Relaxed structures: Fm-3m Ir2P(111) on Fm-3m CaF2(111)

1 cell of Ir2P(111) on 1 of CaF2(111), with [01-1] along [10-1]; the film is strained by −1.9% and −1.9% in the plane and +3.0% along its normal. The learned potential PET-MAD placed the film on the substrate, for up to three pairs of terminations. DFT then relaxed up to 6 Å on each side of the interface, with the rest of the substrate held and the rest of the film rigid, and the same atoms of each slab alone.

The interface (6 Ca, 12 F, 8 Ir and 4 P atoms), relaxed in r2SCAN+rVV10:
30
Lattice="3.8374 0 0 -1.9187 3.3233 0 0 0 44.8" pbc="T T F"
F 0.004 0.002 6.941
Ca 1.921 1.106 7.75
F 0.004 2.216 8.54
F 1.919 1.107 10.082
Ca -0.004 2.215 10.866
F 1.919 3.322 11.655
F 0 2.216 13.226
Ca 0 0 14.009
F 1.919 1.108 14.793
F 0 0 16.359
Ca 1.919 1.108 17.143
F 0 2.216 17.926
F 1.916 1.098 19.489
Ca -0.004 2.202 20.27
F 1.914 3.306 21.055
F -0.007 2.191 22.605
Ca 1.911 3.299 23.392
F 1.909 1.071 24.133
Ir 1.897 1.936 26.51
P -0.024 3.006 27.278
Ir -0.024 0.782 28.117
Ir -0.029 2.999 29.724
P -0.028 0.79 30.573
Ir 1.885 1.897 31.382
Ir -0.027 0.796 33.025
P 1.891 1.905 33.849
Ir -0.025 3.012 34.693
Ir 1.895 1.906 36.269
P -0.022 3.013 37.197
Ir -0.021 0.797 37.903

The strained slab of Fm-3m Ir2P(111) alone (8 Ir and 4 P atoms), relaxed in r2SCAN+rVV10:
12
Lattice="3.8374 0 0 -1.9187 3.3233 0 0 0 25.6" pbc="T T F"
Ir 1.88 1.81 7.117
P -0.041 2.92 7.864
Ir -0.039 0.703 8.699
Ir -0.044 2.921 10.303
P -0.043 0.705 11.161
Ir 1.871 1.815 11.968
Ir -0.043 0.705 13.613
P 1.875 1.814 14.437
Ir -0.042 2.921 15.281
Ir 1.879 1.814 16.857
P -0.039 2.922 17.785
Ir -0.038 0.706 18.491
